Relaxed crystal structures

KHgF3 (Pm-3m), relaxed in r2SCAN:
{"group": "Pm-3m", "cell": {"a": 4.518}, "sites": [["K", "1a", 0, 0, 0], ["Hg", "1b", 0.5, 0.5, 0.5], ["F", "3c", 0, 0.5, 0.5]]}

K2NaRhF6 (Fm-3m), relaxed in r2SCAN:
{"group": "Fm-3m", "cell": {"a": 8.33}, "sites": [["K", "8c", 0.25, 0.25, 0.25], ["Na", "4b", 0.5, 0.5, 0.5], ["Rh", "4a", 0, 0, 0], ["F", "24e", 0.2373, 0, 0]]}

K3RhF6 (Fm-3m), relaxed in r2SCAN:
{"group": "Fm-3m", "cell": {"a": 8.826}, "sites": [["K", "8c", 0.25, 0.25, 0.25], ["K", "4b", 0.5, 0.5, 0.5], ["Rh", "4a", 0, 0, 0], ["F", "24e", 0.2237, 0, 0]]}

Cs2KRhF6 (Fm-3m), relaxed in r2SCAN:
{"group": "Fm-3m", "cell": {"a": 9.062}, "sites": [["Cs", "8c", 0.25, 0.25, 0.25], ["K", "4b", 0.5, 0.5, 0.5], ["Rh", "4a", 0, 0, 0], ["F", "24e", 0.2196, 0, 0]]}

CsK2RhF6 (F-43m), relaxed in r2SCAN:
{"group": "F-43m", "cell": {"a": 8.952}, "sites": [["Cs", "4d", 0.75, 0.75, 0.75], ["K", "4c", 0.25, 0.25, 0.25], ["K", "4b", 0.5, 0.5, 0.5], ["Rh", "4a", 0, 0, 0], ["F", "24f", 0.2215, 0, 0]]}

RbK2RhF6 (R3), relaxed in r2SCAN:
{"group": "R3", "cell": {"a": 6.37, "c": 14.699}, "sites": [["Rh", "3a", 0, 0, 0], ["Rb", "3a", 0, 0, 0.2475], ["K", "3a", 0, 0, 0.5001], ["K", "3a", 0, 0, 0.7629], ["F", "9b", 0.2167, 0.9323, 0.0767], ["F", "9b", 0.7925, 0.0753, 0.9219]]}

K2AgRhF6 (R3), relaxed in r2SCAN:
{"group": "R3", "cell": {"a": 6.249, "c": 14.311}, "sites": [["Rh", "3a", 0, 0, 0], ["Ag", "3a", 0, 0, 0.2298], ["K", "3a", 0, 0, 0.5001], ["K", "3a", 0, 0, 0.7624], ["F", "9b", 0.235, 0.9646, 0.0815], ["F", "9b", 0.7462, 0.0191, 0.9209]]}

K2AgRhF6 (Cc), relaxed in r2SCAN:
{"group": "Cc", "cell": {"a": 10.389, "b": 6.115, "c": 10.461, "beta": 108.1}, "sites": [["K", "4a", 0, 0.2148, 0], ["K", "4a", 0.1163, 0.2809, 0.3681], ["Ag", "4a", 0.2302, 0.2236, 0.7322], ["Rh", "4a", 0.3675, 0.244, 0.1183], ["F", "4a", 0.0083, 0.0395, 0.7125], ["F", "4a", 0.0143, 0.4731, 0.67], ["F", "4a", 0.2277, 0.4778, 0.0726], ["F", "4a", 0.2332, 0.0169, 0.0302], ["F", "4a", 0.322, 0.1645, 0.2832], ["F", "4a", 0.402, 0.3097, 0.9441]]}

K2NaRhF6 (Cc), relaxed in r2SCAN:
{"group": "Cc", "cell": {"a": 10.278, "b": 6.066, "c": 10.559, "beta": 108.55}, "sites": [["K", "4a", 0, 0.2145, 0], ["K", "4a", 0.1183, 0.2816, 0.3681], ["Na", "4a", 0.2311, 0.2092, 0.7241], ["Rh", "4a", 0.3704, 0.2438, 0.1179], ["F", "4a", 0.0187, 0.0437, 0.7101], ["F", "4a", 0.0162, 0.4796, 0.6689], ["F", "4a", 0.2341, 0.4881, 0.0763], ["F", "4a", 0.2323, 0.0135, 0.0344], ["F", "4a", 0.3269, 0.1636, 0.2826], ["F", "4a", 0.3983, 0.3061, 0.9413]]}

K2AgRhF6 (Cc), relaxed in PBEsol:
{"group": "Cc", "cell": {"a": 10.396, "b": 6.101, "c": 10.466, "beta": 108.6}, "sites": [["K", "4a", 0, 0.2139, 0], ["K", "4a", 0.1156, 0.2798, 0.3672], ["Ag", "4a", 0.2288, 0.2236, 0.7306], ["Rh", "4a", 0.3669, 0.2435, 0.1175], ["F", "4a", 0.0087, 0.0406, 0.7099], ["F", "4a", 0.0142, 0.4729, 0.6688], ["F", "4a", 0.2269, 0.4768, 0.0722], ["F", "4a", 0.2318, 0.0162, 0.0313], ["F", "4a", 0.3238, 0.1638, 0.2825], ["F", "4a", 0.3993, 0.3094, 0.943]]}

K2TlRhF6 (R3), relaxed in PBEsol:
{"group": "R3", "cell": {"a": 6.387, "c": 14.52}, "sites": [["Rh", "3a", 0, 0, 0], ["Tl", "3a", 0, 0, 0.2387], ["K", "3a", 0, 0, 0.4983], ["K", "3a", 0, 0, 0.7633], ["F", "9b", 0.2206, 0.9446, 0.0792], ["F", "9b", 0.7852, 0.0634, 0.9209]]}

K2TlRhF6 (Pc), relaxed in PBEsol:
{"group": "Pc", "cell": {"a": 6.165, "b": 6.301, "c": 10.624, "beta": 124.36}, "sites": [["Tl", "2a", 0, 0.2086, 0], ["K", "2a", 0.264, 0.2444, 0.7519], ["K", "2a", 0.5317, 0.2983, 0.504], ["Rh", "2a", 0.7644, 0.2533, 0.2521], ["F", "2a", 0.0684, 0.2257, 0.4673], ["F", "2a", 0.4659, 0.2852, 0.0362], ["F", "2a", 0.5503, 0.0733, 0.2954], ["F", "2a", 0.6368, 0.4935, 0.8029], ["F", "2a", 0.8833, 0.003, 0.6982], ["F", "2a", 0.9776, 0.4381, 0.2108]]}

K2TlRhF6 (R3), relaxed in r2SCAN:
{"group": "R3", "cell": {"a": 6.404, "c": 14.52}, "sites": [["Rh", "3a", 0, 0, 0], ["Tl", "3a", 0, 0, 0.2414], ["K", "3a", 0, 0, 0.4982], ["K", "3a", 0, 0, 0.7612], ["F", "9b", 0.2193, 0.9432, 0.0796], ["F", "9b", 0.7871, 0.066, 0.9206]]}
